Relaxed surfaces of ZnMnFe4O8 (F-43m)

Miller indices refer to the conventional cell with roughly a = 8.6 Å. A slab's termination, or an adsorbate's site, needn't be the most stable one. Unless it was free, the lattice is the bulk crystal's, which may come from another functional.

A (100) slab (16 Fe, 4 Mn, 32 O and 4 Zn atoms, net moment 60 μB), relaxed in r2SCAN:
56
Lattice="8.4473 0 0 0 8.4473 0 0 0 22.7273" pbc="T T F"
Zn 0 0 7.849
O 7.209 1.239 8.074
O 1.239 7.209 8.074
O 3.257 0.898 8.157
O 0.898 3.257 8.157
O 7.549 5.191 8.157
O 5.191 7.549 8.157
Fe 5.166 1.055 8.306
O 5.423 3.024 8.32
Fe 7.392 3.281 8.306
Fe 1.055 5.166 8.306
O 3.024 5.423 8.32
Fe 3.281 7.392 8.306
Mn 2.119 2.119 9.113
Mn 6.329 6.329 9.113
Fe 5.269 3.178 10.235
Fe 3.178 5.269 10.235
O 0.953 0.953 10.29
O 5.372 1.143 10.281
O 7.304 3.076 10.281
O 1.143 5.372 10.281
O 3.076 7.304 10.281
O 7.494 7.494 10.29
Fe 7.388 1.059 10.415
O 3.232 3.232 10.355
O 5.215 5.215 10.355
Fe 1.059 7.388 10.415
Zn 4.224 0 11.364
Zn 0 4.224 11.364
Fe 3.165 3.165 12.313
Fe 5.283 5.283 12.313
O 7.456 0.991 12.372
O 3.081 1.148 12.447
O 1.148 3.081 12.447
O 5.177 3.271 12.437
O 3.271 5.177 12.437
O 7.299 5.367 12.447
O 5.367 7.299 12.447
O 0.991 7.456 12.372
Fe 1.045 1.045 12.492
Fe 7.402 7.402 12.492
Mn 6.342 2.105 13.615
Mn 2.105 6.342 13.615
Fe 3.168 0.942 14.421
O 1.2 1.2 14.408
Fe 0.942 3.168 14.421
Fe 7.505 5.279 14.421
O 7.247 7.247 14.408
Fe 5.279 7.505 14.421
O 5.122 0.967 14.57
O 7.48 3.326 14.57
O 0.967 5.122 14.57
O 3.326 7.48 14.57
O 2.985 2.985 14.653
O 5.462 5.462 14.653
Zn 4.224 4.224 14.879

A (100) slab with O added as an adsorbate (16 Fe, 4 Mn, 33 O and 4 Zn atoms, net moment 60 μB), relaxed in r2SCAN with the first 29 atoms held:
57
Lattice="8.4473 0 0 0 8.4473 0 0 0 22.7273" pbc="T T F"
Zn 0 0 6.599
O 7.209 1.239 6.824
O 1.239 7.209 6.824
O 3.257 0.898 6.907
O 0.898 3.257 6.907
O 7.549 5.191 6.907
O 5.191 7.549 6.907
Fe 5.166 1.055 7.056
O 5.423 3.024 7.07
Fe 7.392 3.281 7.056
Fe 1.055 5.166 7.056
O 3.024 5.423 7.07
Fe 3.281 7.392 7.056
Mn 2.119 2.119 7.863
Mn 6.329 6.329 7.863
O 0.953 0.953 9.04
O 5.372 1.143 9.031
O 7.304 3.076 9.031
Fe 5.269 3.178 8.985
Fe 3.178 5.269 8.985
O 1.143 5.372 9.031
O 3.076 7.304 9.031
O 7.494 7.494 9.04
O 3.232 3.232 9.105
O 5.215 5.215 9.105
Fe 7.388 1.059 9.165
Fe 1.059 7.388 9.165
Zn 4.224 0 10.114
Zn 0 4.224 10.114
O 7.471 1.021 11.129
O 5.238 3.32 11.15
O 3.457 5.136 11.086
Fe 5.277 5.296 11.1
Fe 7.291 7.409 11.078
O 0.845 7.479 11.086
Fe 1.099 1.043 11.24
O 1.141 3.084 11.21
Fe 3.208 3.11 11.162
O 7.17 5.358 11.151
O 5.345 7.235 11.24
O 3.068 1.127 11.252
Mn 6.365 2.168 12.205
O 5.196 1.017 12.812
O 7.532 3.265 13.148
Fe 1.01 3.507 13.116
Fe 7.182 5.171 13.136
O 1.265 0.741 13.202
O 2.872 3.415 13.218
Zn 3.393 5.289 13.214
O 2.725 7.082 13.165
Mn 0.93 7.251 13.16
O 7.445 7.294 13.175
Fe 3.255 0.532 13.315
O 5.339 5.579 13.391
Fe 5.538 7.589 13.431
O 0.677 5.365 13.47
O 4.377 8.281 14.688

A (100) slab with O added as an adsorbate (16 Fe, 4 Mn, 33 O and 4 Zn atoms, net moment 59.6 μB), relaxed in r2SCAN with the first 29 atoms held:
57
Lattice="8.4473 0 0 0 8.4473 0 0 0 22.7273" pbc="T T F"
Zn 0 0 6.599
O 7.209 1.239 6.824
O 1.239 7.209 6.824
O 3.257 0.898 6.907
O 0.898 3.257 6.907
O 7.549 5.191 6.907
O 5.191 7.549 6.907
Fe 5.166 1.055 7.056
O 5.423 3.024 7.07
Fe 7.392 3.281 7.056
Fe 1.055 5.166 7.056
O 3.024 5.423 7.07
Fe 3.281 7.392 7.056
Mn 2.119 2.119 7.863
Mn 6.329 6.329 7.863
O 0.953 0.953 9.04
O 5.372 1.143 9.031
O 7.304 3.076 9.031
Fe 5.269 3.178 8.985
Fe 3.178 5.269 8.985
O 1.143 5.372 9.031
O 3.076 7.304 9.031
O 7.494 7.494 9.04
O 3.232 3.232 9.105
O 5.215 5.215 9.105
Fe 7.388 1.059 9.165
Fe 1.059 7.388 9.165
Zn 4.224 0 10.114
Zn 0 4.224 10.114
O 5.315 3.279 10.965
O 3.018 1.091 11.136
Fe 3.212 3.116 11.115
Fe 5.251 5.239 11.064
O 7.244 5.379 11.138
O 5.359 7.272 11.143
O 7.412 1.007 11.176
O 3.22 5.163 11.184
Fe 7.347 7.419 11.229
O 0.942 7.502 11.155
Fe 0.99 1.147 11.319
O 1.19 3.115 11.285
Mn 2.076 6.336 12.221
Mn 6.096 2.142 12.443
O 0.807 5.294 12.947
O 4.006 2.718 12.953
Fe 3.247 0.96 13.104
Fe 7.378 5.173 13.096
O 3.353 7.414 13.09
O 1.366 1.287 13.227
O 7.048 7.131 13.179
Fe 5.224 7.303 13.172
O 5.218 5.401 13.306
O 5.247 0.604 13.425
Fe 0.967 3.252 13.425
O 7.422 3.316 13.371
Zn 3.777 4.358 13.987
O 2.166 3.823 14.662

A (100) slab (16 Fe, 4 Mn, 32 O and 4 Zn atoms, net moment 58 μB), relaxed in r2SCAN with the first 29 atoms held:
56
Lattice="8.4473 0 0 0 8.4473 0 0 0 22.7273" pbc="T T F"
Zn 0 0 6.599
O 7.209 1.239 6.824
O 1.239 7.209 6.824
O 3.257 0.898 6.907
O 0.898 3.257 6.907
O 7.549 5.191 6.907
O 5.191 7.549 6.907
Fe 5.166 1.055 7.056
O 5.423 3.024 7.07
Fe 7.392 3.281 7.056
Fe 1.055 5.166 7.056
O 3.024 5.423 7.07
Fe 3.281 7.392 7.056
Mn 2.119 2.119 7.863
Mn 6.329 6.329 7.863
O 0.953 0.953 9.04
O 5.372 1.143 9.031
O 7.304 3.076 9.031
Fe 5.269 3.178 8.985
Fe 3.178 5.269 8.985
O 1.143 5.372 9.031
O 3.076 7.304 9.031
O 7.494 7.494 9.04
O 3.232 3.232 9.105
O 5.215 5.215 9.105
Fe 7.388 1.059 9.165
Fe 1.059 7.388 9.165
Zn 4.224 0 10.114
Zn 0 4.224 10.114
O 7.468 1.001 11.134
Fe 3.174 3.155 11.055
Fe 5.297 5.295 11.054
O 0.981 7.47 11.139
Fe 1.051 1.039 11.235
O 3.086 1.148 11.201
O 1.154 3.083 11.207
O 5.178 3.269 11.207
O 3.277 5.167 11.203
O 7.309 5.379 11.203
O 5.367 7.281 11.152
Fe 7.359 7.424 11.205
Mn 2.127 6.36 12.341
Mn 6.362 2.112 12.367
Fe 3.18 0.95 13.173
O 1.225 1.209 13.179
Fe 0.953 3.168 13.173
Fe 7.534 5.308 13.165
O 7.14 7.26 13.204
Fe 5.302 7.473 13.195
O 5.176 0.853 13.289
O 7.488 3.36 13.329
O 0.978 5.145 13.323
O 3.422 7.482 13.321
O 3.011 2.988 13.416
O 5.445 5.539 13.373
Zn 4.159 4.326 13.569

A (100) slab with OH added as an adsorbate (16 Fe, 1 H, 4 Mn, 33 O and 4 Zn atoms, net moment 61 μB), relaxed in r2SCAN with the first 29 atoms held:
58
Lattice="8.4473 0 0 0 8.4473 0 0 0 22.7273" pbc="T T F"
Zn 0 0 6.599
O 7.209 1.239 6.824
O 1.239 7.209 6.824
O 3.257 0.898 6.907
O 0.898 3.257 6.907
O 7.549 5.191 6.907
O 5.191 7.549 6.907
Fe 5.166 1.055 7.056
O 5.423 3.024 7.07
Fe 7.392 3.281 7.056
Fe 1.055 5.166 7.056
O 3.024 5.423 7.07
Fe 3.281 7.392 7.056
Mn 2.119 2.119 7.863
Mn 6.329 6.329 7.863
O 0.953 0.953 9.04
O 5.372 1.143 9.031
O 7.304 3.076 9.031
Fe 5.269 3.178 8.985
Fe 3.178 5.269 8.985
O 1.143 5.372 9.031
O 3.076 7.304 9.031
O 7.494 7.494 9.04
O 3.232 3.232 9.105
O 5.215 5.215 9.105
Fe 7.388 1.059 9.165
Fe 1.059 7.388 9.165
Zn 4.224 0 10.114
Zn 0 4.224 10.114
O 7.499 0.983 11.144
Fe 3.16 3.154 11.064
O 5.209 3.271 11.128
O 3.292 5.114 11.111
Fe 5.22 5.336 11.059
Fe 7.337 7.378 11.083
Fe 1.109 1.008 11.214
O 3.087 1.146 11.24
O 1.128 3.066 11.21
O 7.249 5.339 11.194
O 5.352 7.315 11.237
O 0.895 7.485 11.202
Mn 6.355 2.158 12.086
O 5.224 1.043 12.791
Fe 0.964 3.135 13.15
O 7.45 3.184 13.116
Fe 7.187 5.091 13.14
Mn 0.906 6.918 13.118
Zn 3.363 5.12 13.221
O 7.406 7.223 13.21
O 1.322 1.148 13.25
Fe 3.292 1.206 13.277
O 2.983 3.204 13.268
O 5.306 5.56 13.288
Fe 5.47 7.588 13.252
O 2.611 6.832 13.478
O 0.621 5.111 13.595
O 4.174 8.388 14.606
H 3.487 7.707 14.74

A (100) slab with OH added as an adsorbate (16 Fe, 1 H, 4 Mn, 33 O and 4 Zn atoms, net moment 58.9 μB), relaxed in r2SCAN with the first 29 atoms held:
58
Lattice="8.4473 0 0 0 8.4473 0 0 0 22.7273" pbc="T T F"
Zn 0 0 6.599
O 7.209 1.239 6.824
O 1.239 7.209 6.824
O 3.257 0.898 6.907
O 0.898 3.257 6.907
O 7.549 5.191 6.907
O 5.191 7.549 6.907
Fe 5.166 1.055 7.056
O 5.423 3.024 7.07
Fe 7.392 3.281 7.056
Fe 1.055 5.166 7.056
O 3.024 5.423 7.07
Fe 3.281 7.392 7.056
Mn 2.119 2.119 7.863
Mn 6.329 6.329 7.863
O 0.953 0.953 9.04
O 5.372 1.143 9.031
O 7.304 3.076 9.031
Fe 5.269 3.178 8.985
Fe 3.178 5.269 8.985
O 1.143 5.372 9.031
O 3.076 7.304 9.031
O 7.494 7.494 9.04
O 3.232 3.232 9.105
O 5.215 5.215 9.105
Fe 7.388 1.059 9.165
Fe 1.059 7.388 9.165
Zn 4.224 0 10.114
Zn 0 4.224 10.114
O 7.458 1.003 11.148
Fe 3.213 3.201 11.076
O 5.199 3.197 11.096
O 3.248 5.196 11.122
Fe 5.282 5.268 11.09
O 0.946 7.517 11.129
Fe 1.051 1.095 11.191
O 3.082 1.183 11.184
O 1.177 3.098 11.164
O 7.352 5.414 11.161
O 5.335 7.298 11.266
Fe 7.326 7.444 11.298
Mn 2.055 6.329 12.234
Mn 6.308 2.094 12.386
Fe 3.225 0.985 13.135
O 5.494 5.136 13.051
Fe 7.453 5.234 13.103
O 1.26 1.383 13.175
Fe 1.042 3.211 13.173
O 7.172 7.158 13.238
O 3.179 7.558 13.156
O 7.67 3.232 13.272
O 0.984 5.054 13.28
O 5.115 0.894 13.378
O 2.965 3.189 13.377
Fe 5.171 7.339 13.366
Zn 3.931 4.653 14.043
O 4.438 6.202 15.061
H 3.708 6.669 15.482

A (100) slab with OH added as an adsorbate (16 Fe, 1 H, 4 Mn, 33 O and 4 Zn atoms, net moment 58.8 μB), relaxed in r2SCAN with the first 29 atoms held:
58
Lattice="8.4473 0 0 0 8.4473 0 0 0 22.7273" pbc="T T F"
Zn 0 0 6.599
O 7.209 1.239 6.824
O 1.239 7.209 6.824
O 3.257 0.898 6.907
O 0.898 3.257 6.907
O 7.549 5.191 6.907
O 5.191 7.549 6.907
Fe 5.166 1.055 7.056
O 5.423 3.024 7.07
Fe 7.392 3.281 7.056
Fe 1.055 5.166 7.056
O 3.024 5.423 7.07
Fe 3.281 7.392 7.056
Mn 2.119 2.119 7.863
Mn 6.329 6.329 7.863
O 0.953 0.953 9.04
O 5.372 1.143 9.031
O 7.304 3.076 9.031
Fe 5.269 3.178 8.985
Fe 3.178 5.269 8.985
O 1.143 5.372 9.031
O 3.076 7.304 9.031
O 7.494 7.494 9.04
O 3.232 3.232 9.105
O 5.215 5.215 9.105
Fe 7.388 1.059 9.165
Fe 1.059 7.388 9.165
Zn 4.224 0 10.114
Zn 0 4.224 10.114
O 7.462 0.97 11.139
Fe 3.199 3.201 11.121
O 5.206 3.243 11.11
O 3.246 5.218 11.128
Fe 5.252 5.252 11.104
O 7.287 5.37 11.145
O 0.98 7.464 11.134
Fe 1.05 1.052 11.239
O 3.072 1.141 11.193
O 1.136 3.082 11.19
O 5.375 7.303 11.193
Fe 7.397 7.371 11.199
Mn 6.331 2.133 12.327
Mn 2.107 6.342 12.352
Fe 1.032 3.206 13.142
Fe 5.247 7.481 13.15
Fe 3.197 1.009 13.159
O 1.228 1.268 13.185
O 3.062 3.123 13.176
Fe 7.42 5.242 13.155
O 5.48 5.318 13.228
O 7.223 7.085 13.174
O 5.155 0.94 13.279
O 7.487 3.407 13.266
O 0.807 5.19 13.26
O 3.334 7.496 13.295
Zn 4.349 4.137 14.231
O 4.061 3.734 15.964
H 4.674 4.129 16.588

A (100) slab (16 Fe, 4 Mn, 32 O and 4 Zn atoms, net moment 60 μB), relaxed in HSE06+D4 with the first 29 atoms held:
56
Lattice="8.4473 0 0 0 8.4473 0 0 0 22.7273" pbc="T T F"
Zn 0 0 6.599
O 7.209 1.239 6.824
O 1.239 7.209 6.824
O 3.257 0.898 6.907
O 0.898 3.257 6.907
O 7.549 5.191 6.907
O 5.191 7.549 6.907
Fe 5.166 1.055 7.056
O 5.423 3.024 7.07
Fe 7.392 3.281 7.056
Fe 1.055 5.166 7.056
O 3.024 5.423 7.07
Fe 3.281 7.392 7.056
Mn 2.119 2.119 7.863
Mn 6.329 6.329 7.863
O 0.953 0.953 9.04
O 5.372 1.143 9.031
O 7.304 3.076 9.031
Fe 5.269 3.178 8.985
Fe 3.178 5.269 8.985
O 1.143 5.372 9.031
O 3.076 7.304 9.031
O 7.494 7.494 9.04
O 3.232 3.232 9.105
O 5.215 5.215 9.105
Fe 7.388 1.059 9.165
Fe 1.059 7.388 9.165
Zn 4.224 0 10.114
Zn 0 4.224 10.114
Fe 3.16 3.16 11.045
Fe 5.288 5.288 11.045
O 7.481 0.967 11.093
O 5.161 3.286 11.135
O 3.286 5.161 11.135
O 0.967 7.481 11.093
Fe 1.049 1.049 11.227
O 3.075 1.152 11.195
O 1.152 3.075 11.195
O 7.296 5.372 11.195
O 5.372 7.296 11.195
Fe 7.398 7.398 11.227
Mn 6.348 2.099 12.356
Mn 2.099 6.348 12.356
O 1.209 1.209 13.138
O 7.239 7.239 13.138
Fe 3.169 0.939 13.163
Fe 0.939 3.169 13.163
Fe 7.508 5.279 13.163
Fe 5.279 7.508 13.163
O 5.101 0.952 13.35
O 2.99 2.99 13.368
O 7.496 3.347 13.35
O 0.952 5.101 13.35
O 5.458 5.458 13.368
O 3.347 7.496 13.35
Zn 4.224 4.224 13.641

A (100) slab with O added as an adsorbate (16 Fe, 4 Mn, 33 O and 4 Zn atoms, net moment 60 μB), relaxed in HSE06+D4 with the first 29 atoms held:
57
Lattice="8.4473 0 0 0 8.4473 0 0 0 22.7273" pbc="T T F"
Zn 0 0 6.599
O 7.209 1.239 6.824
O 1.239 7.209 6.824
O 3.257 0.898 6.907
O 0.898 3.257 6.907
O 7.549 5.191 6.907
O 5.191 7.549 6.907
Fe 5.166 1.055 7.056
O 5.423 3.024 7.07
Fe 7.392 3.281 7.056
Fe 1.055 5.166 7.056
O 3.024 5.423 7.07
Fe 3.281 7.392 7.056
Mn 2.119 2.119 7.863
Mn 6.329 6.329 7.863
O 0.953 0.953 9.04
O 5.372 1.143 9.031
O 7.304 3.076 9.031
Fe 5.269 3.178 8.985
Fe 3.178 5.269 8.985
O 1.143 5.372 9.031
O 3.076 7.304 9.031
O 7.494 7.494 9.04
O 3.232 3.232 9.105
O 5.215 5.215 9.105
Fe 7.388 1.059 9.165
Fe 1.059 7.388 9.165
Zn 4.224 0 10.114
Zn 0 4.224 10.114
O 5.287 3.292 10.96
Fe 5.243 5.23 11.039
O 3.001 1.066 11.143
Fe 3.193 3.093 11.096
O 7.44 0.968 11.152
O 3.217 5.157 11.18
O 7.217 5.364 11.16
O 5.347 7.26 11.171
Fe 7.33 7.413 11.232
O 0.934 7.494 11.156
Fe 0.993 1.135 11.303
O 1.179 3.091 11.292
Mn 2.057 6.314 12.206
Mn 6.126 2.14 12.478
O 3.935 2.688 12.949
O 0.794 5.28 12.892
Fe 3.223 0.935 13.105
Fe 7.361 5.159 13.101
O 3.33 7.383 13.061
O 1.352 1.269 13.219
O 7.004 7.119 13.206
Fe 5.19 7.269 13.18
O 5.203 5.387 13.315
Fe 0.98 3.231 13.437
O 7.456 3.335 13.447
O 5.189 0.535 13.485
Zn 3.778 4.303 14.014
O 2.136 3.838 14.681
